Relaxed point defects in Cd3ZnS4 (P-43m)

Each is one defect in a periodic cell, named by the atoms that it adds and removes. Nearby atoms may have rearranged, and its site needn't be the most stable one. Unless it was free, the lattice is the bulk crystal's, which may come from another functional.

One S vacancy (Cd18S23Zn6, charge +2), relaxed in r2SCAN+rVV10:
47
Lattice="-5.727 -5.727 5.727 -5.727 5.727 5.727 -5.727 0 -11.454" pbc="T T T"
S -7.092 1.293 -7.1
S -10.072 4.345 -7.099
Cd -8.253 -2.548 -6.03
Zn -5.675 0.041 -5.695
Cd -8.625 2.795 -5.707
S -10.098 1.292 -4.376
S -4.358 1.385 -4.382
S -7.016 -1.306 -4.321
S -12.822 4.347 -4.333
Cd -2.886 0.001 -2.892
Cd -11.422 2.796 -2.9
Cd -8.564 0.033 -2.843
Cd -11.753 -2.548 -2.53
S -12.813 1.298 -1.361
S -7.076 1.386 -1.355
S -10.147 4.359 -1.365
S -10.049 -1.297 -1.294
S -4.354 -1.331 -1.342
Cd -8.563 -2.844 0.046
Zn -5.746 -0.006 -0.026
Cd -8.597 2.844 0.027
Zn -11.407 0.055 0.061
S -12.825 -1.358 1.296
S -4.41 1.354 1.322
S -7.091 4.384 1.345
S -7.065 -1.331 1.363
S -10.077 1.36 1.398
Cd -5.732 -2.882 2.817
Cd -2.941 0.022 2.812
Cd -5.752 2.84 2.826
Cd -11.438 -2.864 2.853
Cd -8.566 -0.011 2.89
Cd -11.393 2.873 2.885
Cd -13.992 -0.312 3.188
S -7.088 -4.358 4.363
S -4.403 -1.383 4.368
S -10.116 -1.342 4.366
S -12.762 1.408 4.416
S -7.062 1.354 4.387
Zn -6.083 5.357 5.376
Cd -8.649 -2.884 5.707
Zn -11.435 -0.01 5.749
Zn -5.732 -0.005 5.72
Cd -8.611 2.838 5.707
S -7.087 -1.391 7.04
S -10.101 1.354 7.07
Cd -8.617 0.009 8.531

One S vacancy (Cd18S23Zn6, charge -2), relaxed in r2SCAN+rVV10:
47
Lattice="-5.727 -5.727 5.727 -5.727 5.727 5.727 -5.727 0 -11.454" pbc="T T T"
S -6.897 -1.184 -10.201
Cd -8.493 -0.036 -8.564
S -7.039 1.412 -7.083
S -9.986 -1.407 -7.036
Zn -11.362 -0.075 -5.708
Zn -5.889 -0.11 -5.706
Cd -8.549 2.91 -5.698
Cd -9.369 -3.641 -5.617
S -7.288 -1.525 -4.477
S -4.534 1.393 -4.4
S -12.547 -1.55 -4.296
S -10.101 1.389 -4.346
Cd -2.976 0.015 -2.964
Cd -10.881 -3.219 -2.868
Cd -5.857 -2.835 -2.881
Cd -14.093 -0.111 -2.868
Cd -8.601 -0.079 -2.892
Cd -11.495 2.922 -2.838
S -4.377 -1.386 -1.371
S -7.092 1.361 -1.388
S -10.1 4.442 -1.358
S -10.154 -1.26 -1.255
S -12.872 1.447 -1.293
Zn -16.902 0.257 -0.253
Cd -8.636 -2.862 -0.003
Zn -5.721 0.001 -0.041
Cd -8.619 2.887 -0.045
Zn -11.548 0.079 0.053
S -4.315 1.292 1.318
S -7.068 -1.342 1.352
S -10.099 1.398 1.401
S -7.07 4.36 1.358
S -13.009 -1.133 1.481
Cd -11.558 -2.725 2.843
Cd -14.672 0.545 2.841
Cd -5.721 2.764 2.819
Cd -5.646 -2.834 2.855
Cd -8.587 0.012 2.881
S -7.156 -4.364 4.204
S -4.318 4.28 4.235
S -10.063 -1.375 4.42
S -7.051 1.312 4.427
S -12.753 1.347 4.484
Cd -8.478 -2.874 5.76
Zn -11.368 0.028 5.795
Cd -8.48 2.957 5.767
S -9.936 1.347 7.133

One S vacancy (Cd18S23Zn6, charge +1, atomic moments summing to 0.4 μB), relaxed in r2SCAN+rVV10:
47
Lattice="-5.727 -5.727 5.727 -5.727 5.727 5.727 -5.727 0 -11.454" pbc="T T T"
Cd -8.631 -0.032 -8.538
S -7.043 1.357 -7.133
S -10.077 4.342 -7.099
S -10.067 -1.447 -6.979
Zn -11.442 -0.019 -5.719
Zn -5.71 0.008 -5.75
Cd -8.565 2.831 -5.707
Cd -8.586 -2.93 -5.544
S -12.737 -1.434 -4.363
S -7.038 -1.336 -4.357
S -10.093 1.337 -4.365
S -4.417 1.41 -4.396
S -12.828 4.339 -4.337
Cd -14.261 -0.024 -2.884
Cd -8.544 0.031 -2.85
Cd -2.927 0.029 -2.92
Cd -11.335 -2.855 -2.823
Cd -11.428 2.832 -2.83
S -10.078 4.47 -1.448
S -10.048 -1.321 -1.32
S -4.343 -1.339 -1.339
S -12.845 1.357 -1.302
S -7.058 1.387 -1.338
Cd -8.546 -2.851 0.035
Zn -11.45 0.005 0.021
Zn -5.726 -0.006 -0.004
Cd -8.605 2.918 -0.046
S -10.082 1.379 1.331
S -12.883 -1.275 1.361
S -7.041 -1.348 1.388
S -4.363 1.318 1.37
S -7.094 4.389 1.357
Cd -14.375 0.23 2.775
Cd -5.746 2.829 2.823
Cd -5.674 -2.875 2.86
Cd -11.487 -2.799 2.86
Cd -8.584 0.017 2.854
Cd -11.408 2.87 2.878
S -7.102 -4.361 4.351
S -10.084 -1.343 4.377
S -7.06 1.339 4.39
S -12.788 1.377 4.379
Zn -6.077 5.372 5.388
Zn -11.455 -0.014 5.724
Cd -8.619 2.813 5.726
Cd -8.618 -2.875 5.751
S -10.086 1.306 7.099

One S vacancy (Cd18S23Zn6, charge -1, atomic moments summing to 0.5 μB), relaxed in r2SCAN+rVV10:
47
Lattice="-5.727 -5.727 5.727 -5.727 5.727 5.727 -5.727 0 -11.454" pbc="T T T"
S -6.936 -1.226 -10.154
Cd -8.53 -0.058 -8.52
S -7.012 1.406 -7.117
S -9.993 -1.468 -6.979
Zn -11.373 -0.068 -5.707
Zn -5.852 -0.085 -5.706
Cd -8.535 2.883 -5.704
Cd -9.229 -3.523 -5.446
S -7.26 -1.508 -4.486
S -4.495 1.383 -4.382
S -12.594 -1.524 -4.306
S -10.099 1.382 -4.345
Cd -10.975 -3.186 -2.971
Cd -5.816 -2.83 -2.9
Cd -14.133 -0.075 -2.89
Cd -8.577 -0.068 -2.889
Cd -2.93 0.031 -2.923
Cd -11.49 2.888 -2.809
S -4.369 -1.372 -1.371
S -7.088 1.359 -1.371
S -10.094 4.475 -1.402
S -10.151 -1.32 -1.319
S -12.913 1.435 -1.266
Cd -8.613 2.915 -0.057
Cd -8.625 -2.858 0.005
Zn -11.53 0.039 0.014
Zn -5.714 0.005 -0.022
S -10.099 1.392 1.349
S -7.066 -1.346 1.354
S -4.323 1.3 1.366
S -7.071 4.386 1.352
S -12.973 -1.17 1.451
Cd -14.634 0.466 2.749
Cd -5.643 -2.83 2.843
Cd -5.716 2.826 2.837
Cd -11.54 -2.752 2.854
Cd -8.584 0.033 2.861
S -7.097 -4.347 4.281
S -10.066 -1.357 4.398
S -7.033 1.321 4.41
S -12.803 1.355 4.41
Zn -11.406 0.034 5.745
Cd -8.499 2.929 5.739
Cd -8.529 -2.866 5.766
S -9.976 1.346 7.1
S -10.038 -1.385 10.028
Zn -11.303 0.135 11.292

One Cd vacancy (Cd17S24Zn6, charge -2), relaxed in r2SCAN+rVV10:
47
Lattice="-5.727 -5.727 5.727 -5.727 5.727 5.727 -5.727 0 -11.454" pbc="T T T"
Cd -8.472 0.077 -8.517
S -6.911 1.464 -7.189
Zn -5.821 0.042 -5.777
Cd -8.473 2.801 -5.807
Cd -8.704 -2.925 -5.654
Zn -11.49 -0.049 -5.678
S -7.121 -1.348 -4.376
S -4.38 1.34 -4.374
S -10.081 1.385 -4.406
S -10.269 -4.261 -4.272
S -12.646 -1.438 -4.287
Cd -5.781 -2.865 -2.867
Cd -14.191 -0.077 -2.91
Cd -2.863 0.012 -2.866
Cd -11.451 2.859 -2.867
Cd -5.744 2.866 -2.881
Cd -8.713 -0.078 -2.823
S -10.259 -1.438 -1.445
S -4.382 -1.365 -1.356
S -15.783 -1.347 -1.354
S -7.093 1.325 -1.371
S -12.823 1.386 -1.326
S -10.104 4.377 -1.337
Cd -8.705 -2.804 -0.092
Zn -11.417 -0.05 -0.055
Zn -17.086 0.042 0.044
Zn -5.728 0.001 0.013
Cd -8.595 2.851 -0.017
S -7.095 -1.381 1.337
S -4.333 1.341 1.341
S -12.827 -1.321 1.376
S -10.112 1.357 1.365
S -7.071 4.359 1.354
Cd -14.434 0.079 2.783
Cd -5.706 -2.862 2.875
Cd -8.591 -0.008 2.861
Cd -5.668 2.864 2.865
S -4.352 -1.32 4.346
S -7.071 -4.388 4.368
S -10.084 -1.381 4.387
S -12.846 1.341 4.384
S -7.068 1.357 4.358
Zn -11.452 -0.001 5.712
Cd -8.584 2.852 5.738
Cd -8.473 -2.806 5.813
S -10.085 1.324 7.093
S -7.076 4.374 7.06

One Cd vacancy (Cd17S24Zn6, charge -1, atomic moments summing to 0.7 μB), relaxed in r2SCAN+rVV10:
47
Lattice="-5.727 -5.727 5.727 -5.727 5.727 5.727 -5.727 0 -11.454" pbc="T T T"
Cd -8.473 0.069 -8.553
S -6.919 1.444 -7.158
Zn -5.779 0.027 -5.755
Cd -8.487 2.835 -5.79
Zn -11.386 -5.69 -5.698
Cd -8.695 -2.9 -5.667
Zn -11.464 -0.027 -5.698
S -7.112 -1.35 -4.382
S -4.385 1.347 -4.359
S -10.07 1.385 -4.407
S -10.269 -4.268 -4.285
S -12.655 -1.417 -4.314
Cd -5.767 -2.87 -2.864
Cd -14.207 -0.069 -2.893
Cd -2.86 0.006 -2.865
Cd -11.453 2.857 -2.867
Cd -5.751 2.866 -2.861
Cd -8.699 -0.074 -2.843
S -10.257 -1.423 -1.421
S -4.382 -1.365 -1.359
S -15.792 -1.346 -1.351
S -7.105 1.311 -1.368
S -12.834 1.386 -1.325
S -10.105 4.368 -1.337
Cd -8.693 -2.832 -0.072
Zn -11.446 -0.031 -0.034
Zn -5.728 -0.007 0.009
Cd -8.589 2.849 -0.009
S -7.101 -1.38 1.331
S -4.339 1.344 1.34
S -12.833 -1.314 1.388
S -10.114 1.35 1.357
S -7.071 4.36 1.354
Cd -14.436 0.075 2.811
Cd -5.698 -2.859 2.857
Cd -8.589 -0.005 2.861
Cd -5.68 2.862 2.859
S -4.344 -1.313 4.339
S -7.062 -4.38 4.355
S -10.08 -1.378 4.391
S -12.84 1.343 4.38
S -7.064 1.354 4.361
Zn -11.453 -0.007 5.714
Cd -8.589 2.85 5.728
Cd -8.483 -2.832 5.79
S -10.076 1.315 7.088
S -7.07 4.369 7.056

One interstitial S atom (Cd18S25Zn6, charge -2), loosely relaxed in r2SCAN+rVV10:
49
Lattice="-5.727 -5.727 5.727 -5.727 5.727 5.727 -5.727 0 -11.454" pbc="T T T"
Cd -8.503 -0.046 -8.553
S -7.032 1.512 -7.229
Zn -5.564 0.235 -5.933
Cd -8.534 2.847 -5.683
Cd -8.675 -2.77 -5.514
S -10.396 -4.606 -4.654
S -6.86 -1.013 -4.629
S -10.093 1.343 -4.36
S -12.763 -1.343 -4.338
Cd -2.982 -0.036 -3.029
S -8.577 -2.877 -2.881
Cd -11.207 -2.779 -2.907
Cd -8.581 -0.137 -2.874
Cd -5.965 -2.774 -2.835
Cd -11.447 2.872 -2.848
Cd -14.201 -0.037 -2.697
S -10.023 4.432 -1.454
S -4.422 -1.344 -1.39
S -7.087 1.341 -1.368
S -12.886 1.525 -1.245
S -10.298 -1.033 -1.116
Cd -8.492 -2.769 -0.22
Zn -5.71 0.022 -0.01
Cd -8.647 2.845 -0.045
Zn -11.597 0.206 0.194
S -10.009 -4.188 1.249
S -7.056 -1.327 1.347
S -4.293 1.289 1.348
S -7.089 4.211 1.428
S -12.881 -1.296 1.452
S -10.149 1.5 1.493
Cd -11.461 -2.856 2.849
Cd -8.676 -0.046 2.83
Cd -5.727 -2.884 2.865
Cd -14.319 0.253 2.861
Cd -5.724 2.68 2.868
S -7.162 -4.476 4.219
S -4.369 4.216 4.307
S -10 -1.495 4.43
S -4.395 -1.332 4.384
S -7.158 1.286 4.384
S -12.523 1.125 4.657
Zn -5.898 5.5 5.537
Zn -5.741 0.017 5.74
Cd -8.757 2.763 5.684
Cd -8.432 -2.955 5.766
Zn -11.3 -0.224 5.923
S -7.193 4.221 7.026
S -10.024 1.249 7.238

One interstitial S atom (Cd18S25Zn6, charge -1, atomic moments summing to 0.7 μB), relaxed in r2SCAN+rVV10:
49
Lattice="-5.727 -5.727 5.727 -5.727 5.727 5.727 -5.727 0 -11.454" pbc="T T T"
Cd -8.514 -0.012 -8.561
S -7.027 1.455 -7.152
Zn -5.552 0.221 -5.814
Cd -8.645 -2.79 -5.677
Zn -11.46 0.045 -5.704
Cd -8.538 2.849 -5.678
S -10.421 -4.609 -4.634
S -6.883 -1.069 -4.547
S -12.774 -1.327 -4.354
S -10.086 1.36 -4.343
S -8.731 -3.054 -3.13
Cd -2.964 -0.038 -2.967
Cd -11.331 -2.794 -2.889
Cd -5.957 -2.807 -2.855
Cd -8.574 -0.101 -2.881
Cd -11.441 2.88 -2.839
Cd -14.223 -0.025 -2.733
S -4.432 -1.361 -1.386
S -7.083 1.344 -1.357
S -10.055 4.425 -1.39
S -12.823 1.45 -1.262
S -10.203 -1.117 -1.164
Cd -8.492 -2.781 -0.171
Zn -5.706 0.017 -0.005
Cd -8.612 2.857 -0.026
Zn -11.492 0.163 0.176
S -9.995 -4.187 1.312
S -4.303 1.307 1.345
S -12.827 -1.31 1.415
S -7.052 -1.321 1.359
S -7.082 4.279 1.409
S -10.114 1.488 1.484
Cd -14.33 0.11 2.849
Cd -5.728 2.728 2.839
Cd -5.736 -2.865 2.88
Cd -11.452 -2.843 2.892
Cd -8.636 -0.026 2.854
S -7.143 -4.454 4.27
S -4.357 4.234 4.314
S -10.03 -1.421 4.439
S -4.398 -1.306 4.378
S -7.127 1.324 4.385
S -12.6 1.198 4.597
Zn -5.922 5.451 5.516
Cd -8.732 2.785 5.682
Cd -8.481 -2.917 5.755
Zn -11.327 -0.12 5.905
S -7.182 4.24 7.05
S -10.035 1.295 7.228

S in place of one Cd atom (Cd17S25Zn6, charge +4), loosely relaxed in r2SCAN+rVV10:
48
Lattice="-5.727 -5.727 5.727 -5.727 5.727 5.727 -5.727 0 -11.454" pbc="T T T"
S -6.869 1.685 -7.376
Cd -8.552 -2.715 -5.786
Cd -8.614 3.007 -5.665
Zn -5.438 -0.196 -5.494
S -7.02 -1.383 -4.362
S -10.026 1.353 -4.398
S -12.774 4.332 -4.351
S -4.419 1.445 -4.338
S -12.585 -1.635 -4.081
S -10.302 -4.015 -4.042
Cd -8.544 -0.029 -2.93
Cd -2.858 0.069 -2.862
Cd -11.447 2.794 -2.864
S -11.463 -2.819 -2.845
Cd -14.374 -0.012 -2.782
Cd -5.775 2.871 -2.737
S -10.328 -1.599 -1.601
S -4.322 -1.319 -1.355
S -7.153 1.278 -1.352
S -10.126 4.333 -1.373
S -12.874 1.357 -1.329
Cd -8.531 -2.987 0.012
Zn -5.754 -0.052 -0.04
Cd -8.564 2.852 0
Zn -11.696 0.204 0.24
S -7.12 -1.38 1.287
S -10.047 1.294 1.324
S -7.131 4.413 1.346
S -4.478 1.358 1.35
S -12.87 -1.309 1.458
Cd -5.677 -2.854 2.728
Cd -2.877 0.023 2.668
Cd -5.858 2.855 2.833
Cd -8.589 -0.094 2.863
Cd -11.316 2.844 2.878
Cd -14.298 0.03 3.059
S -7.021 -4.281 4.344
S -4.307 -1.315 4.27
S -10.063 -1.377 4.438
S -7.131 1.308 4.39
S -12.702 1.37 4.376
S -4.429 4.336 4.367
Zn -5.449 0.251 5.44
Zn -6.009 5.526 5.496
Cd -8.667 -3.004 5.695
Cd -8.613 2.859 5.724
Zn -11.43 -0.04 5.762
S -10.022 1.281 7.076

S in place of one Cd atom (Cd17S25Zn6, charge +3, atomic moments summing to 0.7 μB), relaxed in r2SCAN+rVV10:
48
Lattice="-5.727 -5.727 5.727 -5.727 5.727 5.727 -5.727 0 -11.454" pbc="T T T"
S -7.176 1.265 -6.954
Zn -11.296 0.073 -5.819
Cd -8.544 -2.685 -5.749
Zn -5.647 0.019 -5.687
Cd -8.631 2.885 -5.646
S -6.97 -1.358 -4.359
S -4.399 1.456 -4.382
S -12.821 4.346 -4.353
S -10.104 1.34 -4.321
S -12.553 -1.468 -4.205
S -10.228 -3.906 -4.052
S -11.383 -2.679 -2.907
Cd -8.469 0.038 -2.943
Cd -2.89 0.045 -2.922
Cd -14.358 -0.005 -2.784
Cd -11.464 2.858 -2.836
S -10.251 -1.457 -1.626
S -4.32 -1.346 -1.382
S -7.086 1.347 -1.355
S -12.887 1.386 -1.322
S -10.127 4.376 -1.347
Zn -5.713 -0.034 -0.059
Cd -8.531 -2.946 -0.02
Cd -8.58 2.868 -0.01
Zn -11.661 0.121 0.136
S -7.096 -1.365 1.271
S -10.05 1.258 1.284
S -4.415 1.334 1.349
S -12.896 -1.308 1.419
S -7.097 4.374 1.36
Cd -5.694 -2.878 2.726
Cd -2.879 0.021 2.804
Cd -11.312 2.814 2.839
Cd -5.792 2.815 2.845
Cd -11.456 -2.808 2.925
Cd -8.553 -0.061 2.857
Cd -14.297 0.022 3.038
S -7.048 -4.325 4.318
S -4.38 -1.364 4.304
S -10.023 -1.372 4.429
S -7.084 1.289 4.416
S -12.698 1.362 4.374
S -4.392 4.319 4.381
Zn -6.04 5.458 5.448
Cd -8.614 -2.983 5.719
Cd -8.605 2.839 5.71
Zn -11.425 -0.064 5.753
S -10.031 1.272 7.068

S in place of one Zn atom (Cd18S25Zn5, charge +4), loosely relaxed in r2SCAN+rVV10:
48
Lattice="-5.727 -5.727 5.727 -5.727 5.727 5.727 -5.727 0 -11.454" pbc="T T T"
S -10.117 -1.393 -7.061
S -7.081 1.343 -7.064
Cd -8.466 -2.786 -5.83
S -11.455 -5.712 -5.721
Zn -5.733 0.007 -5.647
Cd -8.495 2.792 -5.562
S -10.258 -4.523 -4.548
S -10.121 1.34 -4.395
S -4.378 1.378 -4.351
S -7.099 -1.353 -4.347
Cd -2.967 -0.113 -2.948
Cd -11.553 -2.78 -2.751
Cd -8.575 0.014 -2.842
Cd -5.739 2.861 -2.847
Cd -11.267 2.758 -2.734
S -10.063 -1.374 -1.37
S -4.408 -1.307 -1.324
S -12.788 1.322 -1.346
S -7.104 1.383 -1.344
S -10.134 4.438 -1.34
Cd -8.59 -2.895 -0.001
Zn -11.353 -0.007 0.003
Zn -5.828 -0.005 0.003
Cd -8.597 2.891 -0.002
S -1.177 -1.145 1.162
S -12.776 -1.315 1.323
S -4.396 1.336 1.342
S -10.081 1.382 1.347
S -7.063 4.429 1.335
S -7.114 -1.38 1.37
Cd -5.902 2.783 2.746
Cd -5.643 -2.798 2.764
Cd -8.604 0.008 2.835
Cd -11.441 2.868 2.847
Cd -14.188 -0.13 2.974
Cd -3.008 0.158 2.999
S -10.079 -1.36 4.346
S -7.056 1.336 4.386
S -12.79 1.379 4.359
S -6.931 -4.51 4.505
Cd -8.719 2.756 5.528
Zn -11.445 -0.009 5.658
Zn -5.732 -0.018 5.733
Cd -8.688 -2.812 5.798
S -7.077 -1.395 7.065
S -10.106 1.338 7.065
Cd -8.48 0.132 8.474
S -10.272 -1.154 10.26

S in place of one Zn atom (Cd18S25Zn5, charge +3, atomic moments summing to 0.7 μB), relaxed in r2SCAN+rVV10:
48
Lattice="-5.727 -5.727 5.727 -5.727 5.727 5.727 -5.727 0 -11.454" pbc="T T T"
S -7.068 1.306 -7.1
S -10.141 4.442 -6.857
Cd -8.53 -2.838 -5.821
Zn -11.464 -0.04 -5.707
Zn -5.755 -0.048 -5.683
Cd -8.46 2.751 -5.575
S -11.365 5.65 -5.644
S -12.553 4.466 -4.462
S -10.139 -4.604 -4.433
S -7.116 -1.399 -4.362
S -10.09 1.3 -4.388
S -4.434 1.373 -4.416
Cd -2.963 -0.017 -2.951
Cd -11.532 -2.836 -2.823
Cd -8.553 -0.009 -2.836
Cd -11.27 2.758 -2.766
S -10.096 -1.381 -1.402
S -12.785 1.328 -1.353
S -7.079 1.387 -1.366
S -4.389 -1.311 -1.342
S -10.098 4.379 -1.309
Cd -8.616 -2.859 0.002
Zn -11.377 -0.016 -0.01
Zn -5.769 0.029 -0.016
Cd -8.556 2.857 0.033
S -12.764 -1.333 1.334
S -7.125 -1.303 1.312
S -10.094 1.368 1.342
S -4.398 1.384 1.36
S -7.067 4.419 1.367
Cd -5.738 -2.775 2.756
Cd -5.85 2.838 2.826
Cd -11.425 -2.851 2.877
Cd -8.599 0.023 2.851
Cd -2.998 0.122 2.949
Cd -11.434 2.862 2.858
Cd -14.169 -0.14 3.005
S -7.302 -4.152 4.158
S -4.393 -1.392 4.374
S -10.136 -1.279 4.359
S -7.052 1.34 4.403
S -12.799 1.401 4.389
Cd -8.685 2.794 5.569
Cd -8.699 -2.784 5.73
Zn -11.468 0.036 5.73
S -7.106 -1.385 7.086
S -10.089 1.38 7.094
Cd -8.531 0.096 8.531

Cd in place of one S atom (Cd19S23Zn6, charge +4), relaxed in r2SCAN+rVV10:
48
Lattice="-5.727 -5.727 5.727 -5.727 5.727 5.727 -5.727 0 -11.454" pbc="T T T"
Cd -5.681 0.078 -8.717
S -7.114 1.345 -7.11
Cd -8.268 -2.57 -6.009
Zn -5.666 0.058 -5.564
Cd -8.722 2.972 -5.629
S -10.038 1.264 -4.446
S -7.009 -1.319 -4.336
Cd -8.532 0.032 -2.861
Cd -2.874 0.036 -2.914
Cd -11.421 2.57 -2.891
Cd -11.794 -2.354 -2.477
S -4.322 -1.28 -1.356
S -7.023 1.382 -1.42
S -10.096 4.371 -1.412
S -10.004 -1.254 -1.287
S -12.837 1.265 -1.315
Cd -8.515 -2.805 0.022
Zn -5.74 0.002 -0.044
Zn -11.349 0.077 0.067
Cd -8.424 2.742 0.096
S -10.03 -4.303 1.312
S -12.746 -1.376 1.272
S -7.049 -1.29 1.349
S -4.419 1.397 1.273
S -7.085 4.438 1.317
S -10.058 1.415 1.383
Cd -11.356 -2.861 2.848
Cd -5.778 -2.867 2.796
Cd -3.187 -0.007 2.83
Cd -5.765 2.867 2.774
Cd -8.554 0.008 2.866
Cd -11.356 2.917 2.881
Cd -13.766 -0.347 3.234
S -10.105 -1.292 4.347
S -7.119 -4.317 4.357
S -4.444 -1.444 4.416
S -7.026 1.376 4.356
S -12.703 1.46 4.424
Zn -6.148 5.35 5.239
Cd -8.734 2.714 5.539
Cd -8.659 -2.829 5.687
Zn -11.402 0.02 5.745
Zn -5.754 -0.001 5.703
S -7.106 -1.355 7.027
S -10.108 1.383 7.093
S -7.109 4.325 7.08
Cd -8.62 0.039 8.511
S -10.096 -1.355 10.027

Cd in place of one S atom (Cd19S23Zn6, charge -2), relaxed in r2SCAN+rVV10:
48
Lattice="-5.727 -5.727 5.727 -5.727 5.727 5.727 -5.727 0 -11.454" pbc="T T T"
Cd -8.535 -0.029 -8.619
S -9.925 -1.462 -7.026
S -7.387 1.296 -6.809
Zn -11.365 -0.098 -5.774
Zn -5.809 -0.123 -5.774
Cd -8.707 3.03 -5.564
Cd -8.558 -3.292 -5.477
Cd -11.105 -3.868 -4.481
S -4.475 1.449 -4.537
S -12.596 -1.514 -4.394
S -7.047 -1.412 -4.348
S -10.15 1.342 -4.348
Cd -3.036 -0.067 -3.143
Cd -14.118 -0.138 -2.905
Cd -8.602 -0.044 -2.919
Cd -11.43 2.947 -2.869
Cd -5.746 -2.872 -2.778
Cd -10.892 -3.437 -1.848
S -10.036 4.521 -1.489
S -4.313 -1.352 -1.358
S -12.703 1.332 -1.432
S -7.055 1.351 -1.414
S -9.982 -1.169 -1.106
Zn -0.202 -0.013 -0.287
Cd -8.668 2.876 -0.172
Zn -5.665 0.046 -0.052
Cd -8.402 -2.793 0.096
Zn -11.503 0.071 0.116
S -4.282 1.362 1.289
S -7.094 4.27 1.28
S -6.903 -1.29 1.425
S -10.069 1.441 1.396
S -12.954 -1.147 1.487
Cd -14.518 0.828 2.591
Cd -11.529 -2.784 2.78
Cd -8.57 0.009 2.828
Cd -5.698 2.8 2.8
Cd -5.562 -2.905 2.899
S -7.272 -4.399 4.015
S -10.065 -1.38 4.331
S -7.01 1.296 4.35
S -12.739 1.328 4.482
Cd -8.469 -2.87 5.651
Zn -11.412 -0.074 5.743
Cd -8.595 2.741 5.705
S -7.123 4.309 6.976
S -10.02 1.219 7.109
S -10.127 -1.347 10.005

Cd in place of one S atom (Cd19S23Zn6, charge -4), loosely relaxed in r2SCAN+rVV10:
48
Lattice="-5.727 -5.727 5.727 -5.727 5.727 5.727 -5.727 0 -11.454" pbc="T T T"
Cd -8.347 0.122 -8.704
S -6.877 1.519 -7.247
Zn -5.625 0.119 -5.906
Cd -8.434 2.769 -5.74
Cd -8.789 -2.448 -5.444
Cd -10.287 -4.456 -4.794
S -6.931 -1.049 -4.366
S -10.102 1.414 -4.388
S -12.866 -1.104 -4.291
Cd -10.961 -2.608 -3.056
Cd -5.96 -2.872 -2.931
Cd -2.926 -0.009 -2.921
Cd -8.603 0.092 -2.855
Cd -11.518 2.738 -2.76
Cd -14.367 0.099 -2.599
S -4.448 -1.431 -1.435
S -7.02 1.364 -1.304
S -10.082 4.275 -1.324
S -10.031 -1.114 -1.163
S -12.889 1.472 -1.106
Cd -8.502 -2.82 -0.102
Zn -5.692 -0.066 -0.026
Cd -8.656 2.762 0.027
Zn -11.574 0.04 0.138
S -4.254 1.296 1.176
S -10.012 -4.317 1.255
S -6.997 -1.389 1.401
S -7.123 4.269 1.357
S -12.804 -1.411 1.476
S -10.134 1.343 1.492
Cd -5.74 2.617 2.674
Cd -14.518 0.191 2.791
Cd -11.363 -2.904 2.862
Cd -8.62 -0.121 2.858
Cd -5.662 -2.85 3.128
S -4.383 -0.973 4.223
S -4.349 4.01 4.191
S -7.136 -4.524 4.337
S -7.211 1.383 4.309
S -12.754 1.259 4.429
S -10.054 -1.424 4.469
Zn -5.762 5.195 5.631
Zn -5.799 0.121 5.714
Cd -8.852 2.688 5.719
Cd -8.332 -2.831 5.783
Zn -11.465 -0.07 5.795
S -7.248 4.065 7.054
S -10.237 1.279 7.238

Cd in place of one S atom (Cd19S23Zn6, charge +1, atomic moments summing to 0.5 μB), relaxed in r2SCAN+rVV10:
48
Lattice="-5.727 -5.727 5.727 -5.727 5.727 5.727 -5.727 0 -11.454" pbc="T T T"
S -7.139 1.326 -7.107
S -10.05 -1.492 -6.94
Zn -5.641 0.065 -5.815
Zn -11.425 -0.036 -5.721
Cd -8.643 2.861 -5.707
Cd -8.319 -2.838 -5.61
Cd -10.334 -4.442 -4.474
S -6.905 -1.249 -4.355
S -10.095 1.319 -4.369
S -4.38 1.43 -4.442
Cd -2.959 -0.021 -2.984
Cd -8.523 0.023 -2.895
Cd -11.405 2.867 -2.88
Cd -14.345 0.009 -2.826
Cd -11.679 -2.615 -2.604
S -10.029 4.494 -1.504
S -12.758 1.334 -1.363
S -7.059 1.366 -1.353
S -10.01 -1.313 -1.34
S -4.333 -1.335 -1.332
Zn -0.429 -0.214 -0.208
Cd -8.611 2.904 -0.083
Cd -8.514 -2.832 0.028
Zn -11.392 0.022 0.013
Zn -5.717 -0.001 -0.006
S -12.784 -1.353 1.297
S -10.062 1.387 1.335
S -7.102 4.338 1.344
S -7.034 -1.328 1.386
S -4.376 1.327 1.38
Cd -11.446 -2.854 2.864
Cd -5.705 -2.86 2.884
Cd -2.951 -0.083 2.89
Cd -8.585 0.005 2.858
Cd -14.058 0.141 2.862
Cd -5.751 2.834 2.852
Cd -11.376 2.88 2.879
S -7.212 -4.364 4.254
S -10.095 -1.348 4.368
S -7.049 1.308 4.388
S -4.441 4.385 4.404
S -12.675 1.412 4.463
Cd -8.636 -2.898 5.728
Cd -8.66 2.74 5.691
Zn -11.431 -0.062 5.778
S -7.114 -1.36 7.068
S -10.126 1.31 7.129
S -7.208 4.248 7.109

Cd in place of one S atom (Cd19S23Zn6, charge +3, atomic moments summing to 0.5 μB), relaxed in r2SCAN+rVV10:
48
Lattice="-5.727 -5.727 5.727 -5.727 5.727 5.727 -5.727 0 -11.454" pbc="T T T"
S -7.081 -1.361 -10.034
Cd -5.365 0.366 -8.991
S -7.102 1.294 -7.124
Cd -8.316 -2.595 -5.962
Cd -8.642 2.879 -5.688
Zn -5.71 0.031 -5.621
S -10.066 1.291 -4.413
S -4.351 1.401 -4.414
S -7.03 -1.33 -4.307
Cd -2.891 0.022 -2.918
Cd -11.441 2.655 -2.872
Cd -8.557 0.036 -2.841
Cd -11.65 -2.516 -2.618
S -7.048 1.385 -1.384
S -10.155 4.378 -1.402
S -10.034 -1.277 -1.285
S -4.334 -1.3 -1.345
S -12.849 1.28 -1.316
Cd -8.54 -2.824 0.033
Zn -5.744 0 -0.03
Cd -8.512 2.826 0.029
Zn -11.394 0.053 0.063
S -12.78 -1.375 1.297
S -4.41 1.373 1.303
S -7.088 4.418 1.326
S -7.058 -1.311 1.361
S -10.065 1.4 1.361
Cd -5.762 -2.885 2.808
Cd -5.77 2.852 2.791
Cd -11.392 -2.859 2.861
Cd -8.561 0.02 2.867
Cd -3.093 -0.006 2.854
Cd -11.363 2.885 2.891
Cd -13.936 -0.217 3.122
S -4.36 4.337 4.327
S -7.115 -4.349 4.357
S -4.449 -1.427 4.414
S -10.094 -1.313 4.35
S -12.725 1.432 4.43
S -7.051 1.379 4.379
Zn -6.073 5.384 5.326
Cd -8.663 2.798 5.638
Cd -8.648 -2.854 5.7
Zn -11.409 -0.004 5.74
Zn -5.755 0.007 5.721
S -7.108 -1.358 7.04
S -10.097 1.368 7.083
Cd -8.624 0.014 8.539
